Relaxed structures: Fm-3m Rh(100) on Pm-3m LaZn(100)

2 cells of Rh(100) on 1 of LaZn(100), with [010] along [010]; the film is strained by −1.5% and −1.5% in the plane and +1.4% along its normal. The learned potential PET-MAD placed the film on the substrate, for up to three pairs of terminations. DFT then relaxed up to 6 Å on each side of the interface, with the rest of the substrate held and the rest of the film rigid, and the same atoms of each slab alone.

The interface (4 La, 14 Rh and 4 Zn atoms), relaxed in r2SCAN+rVV10:
22
Lattice="3.7364 0 0 0 3.7364 0 0 0 38.4" pbc="T T F"
La 3.735 3.726 6.541
Zn 1.871 1.863 8.167
La 3.735 3.735 10.12
Zn 1.868 1.868 11.913
La 0 0 13.781
Zn 1.867 1.868 15.791
La 3.734 0 17.62
Zn 1.866 1.868 18.847
Rh 1.865 0 20.504
Rh 3.734 1.869 20.504
Rh 3.733 0 22.398
Rh 1.865 1.869 22.401
Rh 1.865 0 24.317
Rh 3.733 1.869 24.317
Rh 3.733 0 26.24
Rh 1.865 1.869 26.24
Rh 1.866 0.001 28.159
Rh 3.734 1.869 28.159
Rh 1.865 1.867 30.072
Rh 3.734 3.735 30.072
Rh 1.868 0 31.919
Rh 3.736 1.868 31.919

The slab of Pm-3m LaZn(100) alone (4 La and 4 Zn atoms), relaxed in r2SCAN+rVV10:
8
Lattice="3.7364 0 0 0 3.7364 0 0 0 25.92" pbc="T T F"
La 3.735 3.726 6.632
Zn 1.871 1.863 8.258
La 3.735 3.735 10.211
Zn 1.868 1.868 12.004
La 0 0 13.872
Zn 1.867 1.867 15.87
La 3.735 3.735 17.702
Zn 1.867 1.867 19.495

The strained slab of Fm-3m Rh(100) alone (14 Rh atoms), relaxed in r2SCAN+rVV10:
14
Lattice="3.7364 0 0 0 3.7364 0 0 0 25.6" pbc="T T F"
Rh 1.864 0.002 7.102
Rh 3.732 1.869 7.101
Rh 3.732 0.001 8.961
Rh 1.864 1.869 8.961
Rh 1.864 0.001 10.885
Rh 3.732 1.87 10.885
Rh 3.732 0.002 12.8
Rh 1.864 1.87 12.8
Rh 1.864 0.002 14.72
Rh 3.732 1.87 14.72
Rh 3.732 0 16.633
Rh 1.864 1.868 16.633
Rh 1.866 0.001 18.48
Rh 3.735 1.869 18.48

The interface (4 La, 14 Rh and 4 Zn atoms), relaxed in r2SCAN+rVV10:
22
Lattice="3.7364 0 0 0 3.7364 0 0 0 40.32" pbc="T T F"
Zn 1.875 1.861 6.906
La 0.003 3.729 8.571
Zn 1.876 1.869 10.43
La 0 0 12.297
Zn 1.868 1.868 14.165
La 3.732 0.004 16.029
Zn 1.88 1.851 17.789
La 0.007 3.72 19.868
Rh 1.335 0.594 22.02
Rh 3.147 2.405 22.031
Rh 3.182 0.558 23.982
Rh 1.309 2.431 23.956
Rh 1.308 0.566 25.864
Rh 3.174 2.431 25.864
Rh 3.175 0.565 27.783
Rh 1.306 2.433 27.783
Rh 1.307 0.566 29.702
Rh 3.175 2.434 29.702
Rh 3.175 0.564 31.615
Rh 1.307 2.432 31.615
Rh 1.309 0.565 33.463
Rh 3.177 2.433 33.463

The slab of Pm-3m LaZn(100) alone (4 La and 4 Zn atoms), relaxed in r2SCAN+rVV10:
8
Lattice="3.7364 0 0 0 3.7364 0 0 0 25.92" pbc="T T F"
Zn 1.875 1.861 6.65
La 0.003 3.729 8.315
Zn 1.876 1.869 10.174
La 0 0 12.041
Zn 1.868 1.868 13.909
La 0 0.001 15.787
Zn 1.868 1.868 17.715
La 0 0 19.41
